Relaxed structures: P4/nmm BaHI(001) on P-3m1 SnS2(0001)

5 cells of BaHI(001) on 9 of SnS2(0001), with [110] along [1-100]; the film is strained by −1.1% and −4.8% in the plane and +4.8% along its normal. The learned potential PET-MAD placed the film on the substrate, for up to three pairs of terminations. DFT then relaxed up to 6 Å on each side of the interface, with the rest of the substrate held and the rest of the film rigid, and the same atoms of each slab alone.

The interface (30 Ba, 30 H, 30 I, 72 S and 36 Sn atoms), relaxed in r2SCAN+rVV10:
198
Lattice="0 6.3461 0 -16.4878 -3.1731 0 0 0 60.48" pbc="T T F"
S -14.654 -2.113 7.417
S -10.99 -2.113 7.417
S -16.486 1.06 7.417
S -12.822 1.06 7.417
S -9.158 1.06 7.417
S -5.494 1.06 7.417
S -1.83 1.06 7.417
S -7.326 4.234 7.417
S -3.662 4.233 7.417
Sn -16.486 -3.17 8.881
Sn -14.654 0.003 8.881
Sn -10.99 0.003 8.881
Sn -7.326 0.003 8.881
Sn -3.662 0.003 8.881
Sn -12.822 3.176 8.881
Sn -9.158 3.176 8.881
Sn -5.494 3.176 8.881
Sn -1.83 3.176 8.881
S -12.824 -1.055 10.344
S -9.16 -1.055 10.344
S -5.496 -1.055 10.344
S -14.656 2.118 10.344
S -10.992 2.118 10.344
S -7.328 2.118 10.344
S -3.664 2.118 10.344
S 0 2.118 10.344
S -1.832 5.291 10.344
S -14.656 -2.115 13.341
S -10.992 -2.115 13.341
S -12.824 1.058 13.341
S -9.16 1.058 13.341
S -5.496 1.058 13.341
S -1.832 1.058 13.341
S -7.328 4.231 13.341
S -3.664 4.231 13.341
S 0 4.231 13.341
Sn -14.656 0 14.805
Sn -10.992 0 14.805
Sn -7.328 0 14.805
Sn -3.664 0 14.805
Sn 0 0 14.805
Sn -12.824 3.173 14.805
Sn -9.16 3.173 14.805
Sn -5.496 3.173 14.805
Sn -1.832 3.173 14.805
S -12.824 -1.058 16.269
S -9.16 -1.058 16.269
S -5.496 -1.058 16.269
S -14.656 2.115 16.269
S -10.992 2.115 16.269
S -7.328 2.115 16.269
S -3.664 2.115 16.269
S 0 2.115 16.269
S -1.832 5.288 16.269
S -14.656 -2.115 19.27
S -10.992 -2.115 19.27
S -12.824 1.058 19.27
S -9.16 1.058 19.27
S -5.496 1.058 19.27
S -1.832 1.058 19.27
S -7.328 4.231 19.27
S -3.664 4.231 19.27
S 0 4.231 19.27
Sn -14.656 0 20.733
Sn -10.992 0 20.733
Sn -7.328 0 20.733
Sn -3.664 0 20.733
Sn 0 0 20.733
Sn -12.824 3.173 20.733
Sn -9.16 3.173 20.733
Sn -5.496 3.173 20.733
Sn -1.832 3.173 20.733
S -12.824 -1.058 22.197
S -9.16 -1.058 22.197
S -5.496 -1.058 22.197
S -14.656 2.115 22.197
S -10.992 2.115 22.197
S -7.328 2.115 22.197
S -3.664 2.115 22.197
S 0 2.115 22.197
S -1.832 5.288 22.197
S -14.665 -2.118 25.161
S -10.981 -2.113 25.164
S -12.819 1.052 25.158
S -9.159 1.065 25.164
S -5.499 1.052 25.158
S -1.825 1.065 25.165
S -7.337 4.234 25.164
S -3.652 4.228 25.162
S -0.004 4.238 25.164
Sn -16.486 -3.171 26.634
Sn -14.658 0.001 26.616
Sn -10.99 0.003 26.625
Sn -7.328 0.003 26.625
Sn -3.659 0.001 26.616
Sn -12.821 3.171 26.611
Sn -9.159 3.173 26.637
Sn -5.497 3.171 26.611
Sn -1.831 3.175 26.634
S -12.829 -1.082 28.079
S -9.159 -1.032 28.09
S -14.645 2.102 28.088
S -10.993 2.12 28.092
S -7.325 2.12 28.092
S -3.672 2.102 28.086
S -0.002 2.135 28.092
S -5.489 5.264 28.079
S -1.827 5.309 28.092
I -15.749 -2.664 31.399
I -12.45 0.541 31.401
I -5.862 0.541 31.401
I -9.156 3.661 31.406
I -2.563 3.682 31.399
Ba -15.75 0.516 32.809
Ba -9.156 0.508 32.824
Ba -2.562 0.516 32.809
Ba -12.453 3.698 32.814
Ba -5.859 3.698 32.814
H -14.103 -1.066 34.188
H -10.807 -1.071 34.193
H -7.505 -1.071 34.193
H -14.102 2.106 34.19
H -10.806 2.104 34.196
H -7.506 2.104 34.196
H -4.21 2.106 34.19
H -0.913 2.103 34.187
H -4.208 5.28 34.188
H -0.911 5.276 34.187
Ba -15.752 -2.656 35.562
Ba -12.456 0.52 35.566
Ba -5.856 0.52 35.566
Ba -9.156 3.688 35.567
Ba -2.56 3.691 35.562
I -15.751 0.518 36.948
I -9.156 0.518 36.948
I -2.561 0.518 36.948
I -12.454 3.691 36.948
I -5.859 3.691 36.948
I -15.752 -2.655 39.444
I -12.454 0.518 39.444
I -5.859 0.518 39.444
I -9.157 3.691 39.444
I -2.562 3.691 39.444
Ba -15.752 0.519 40.834
Ba -9.157 0.519 40.834
Ba -2.562 0.519 40.834
Ba -12.455 3.692 40.834
Ba -5.86 3.692 40.834
H -14.104 -1.067 42.23
H -10.805 -1.066 42.229
H -7.508 -1.067 42.23
H -14.103 2.107 42.229
H -10.806 2.106 42.23
H -7.508 2.107 42.229
H -4.211 2.106 42.23
H -0.912 2.107 42.229
H -4.21 5.281 42.229
H -0.913 5.279 42.23
Ba -15.752 -2.654 43.626
Ba -12.454 0.519 43.626
Ba -5.859 0.519 43.626
Ba -9.157 3.692 43.626
Ba -2.562 3.692 43.626
I -15.751 0.518 45.016
I -9.156 0.518 45.016
I -2.561 0.518 45.016
I -12.454 3.691 45.016
I -5.859 3.691 45.016
I -15.752 -2.655 47.512
I -12.454 0.518 47.512
I -5.859 0.518 47.512
I -9.157 3.691 47.512
I -2.562 3.691 47.512
Ba -15.758 0.52 48.873
Ba -9.162 0.52 48.873
Ba -2.567 0.52 48.873
Ba -12.46 3.693 48.873
Ba -5.865 3.693 48.873
H -14.106 -1.068 50.269
H -10.811 -1.067 50.268
H -7.511 -1.068 50.269
H -14.108 2.106 50.268
H -10.808 2.105 50.269
H -7.513 2.106 50.268
H -4.213 2.105 50.269
H -0.918 2.106 50.268
H -4.216 5.279 50.268
H -0.916 5.278 50.269
Ba -15.754 -2.653 51.642
Ba -12.456 0.52 51.642
Ba -5.861 0.52 51.642
Ba -9.159 3.694 51.642
Ba -2.563 3.694 51.642
I -15.751 0.518 53.153
I -9.156 0.518 53.153
I -2.561 0.518 53.153
I -12.454 3.691 53.153
I -5.858 3.692 53.153

The strained slab of P4/nmm BaHI(001) alone (30 Ba, 30 H and 30 I atoms), relaxed in r2SCAN+rVV10:
90
Lattice="0 6.3461 0 -16.4878 -3.1731 0 0 0 35.84" pbc="T T F"
I -15.748 -2.654 7.021
I -12.451 0.52 7.022
I -5.855 0.52 7.019
I -9.153 3.693 7.02
I -2.558 3.693 7.021
Ba -15.749 0.521 8.492
Ba -9.154 0.521 8.492
Ba -2.559 0.521 8.492
Ba -12.452 3.694 8.493
Ba -5.857 3.694 8.491
H -14.101 -1.067 9.883
H -10.803 -1.067 9.883
H -7.505 -1.067 9.882
H -14.101 2.106 9.883
H -10.803 2.106 9.883
H -7.506 2.106 9.882
H -4.208 2.106 9.882
H -0.911 2.106 9.883
H -4.209 5.279 9.882
H -0.911 5.279 9.883
Ba -15.75 -2.653 11.264
Ba -12.452 0.52 11.264
Ba -5.857 0.52 11.265
Ba -9.154 3.693 11.264
Ba -2.56 3.693 11.263
I -15.749 0.519 12.634
I -9.154 0.519 12.634
I -2.558 0.519 12.634
I -12.451 3.692 12.634
I -5.856 3.692 12.634
I -15.749 -2.654 15.13
I -12.452 0.52 15.13
I -5.856 0.52 15.13
I -9.154 3.693 15.13
I -2.559 3.693 15.13
Ba -15.75 0.52 16.52
Ba -9.155 0.52 16.52
Ba -2.56 0.52 16.52
Ba -12.452 3.693 16.52
Ba -5.857 3.693 16.52
H -14.101 -1.066 17.916
H -10.803 -1.064 17.915
H -7.506 -1.066 17.916
H -14.1 2.109 17.915
H -10.803 2.107 17.916
H -7.505 2.109 17.915
H -4.208 2.107 17.916
H -0.91 2.109 17.915
H -4.208 5.282 17.915
H -0.911 5.28 17.916
Ba -15.75 -2.652 19.312
Ba -12.452 0.521 19.312
Ba -5.857 0.521 19.312
Ba -9.154 3.694 19.312
Ba -2.559 3.694 19.312
I -15.749 0.519 20.702
I -9.154 0.519 20.702
I -2.558 0.519 20.702
I -12.451 3.692 20.702
I -5.856 3.692 20.702
I -15.749 -2.654 23.198
I -12.452 0.52 23.198
I -5.856 0.52 23.198
I -9.154 3.693 23.198
I -2.559 3.693 23.198
Ba -15.755 0.522 24.558
Ba -9.16 0.522 24.558
Ba -2.565 0.522 24.558
Ba -12.457 3.695 24.558
Ba -5.862 3.695 24.558
H -14.103 -1.067 25.955
H -10.808 -1.066 25.954
H -7.508 -1.067 25.955
H -14.106 2.107 25.954
H -10.806 2.106 25.955
H -7.511 2.107 25.954
H -4.211 2.106 25.955
H -0.915 2.107 25.954
H -4.213 5.28 25.954
H -0.913 5.279 25.955
Ba -15.751 -2.651 27.328
Ba -12.454 0.522 27.328
Ba -5.859 0.522 27.328
Ba -9.156 3.695 27.328
Ba -2.561 3.695 27.328
I -15.749 0.52 28.839
I -9.153 0.52 28.839
I -2.558 0.52 28.839
I -12.451 3.693 28.839
I -5.856 3.693 28.839
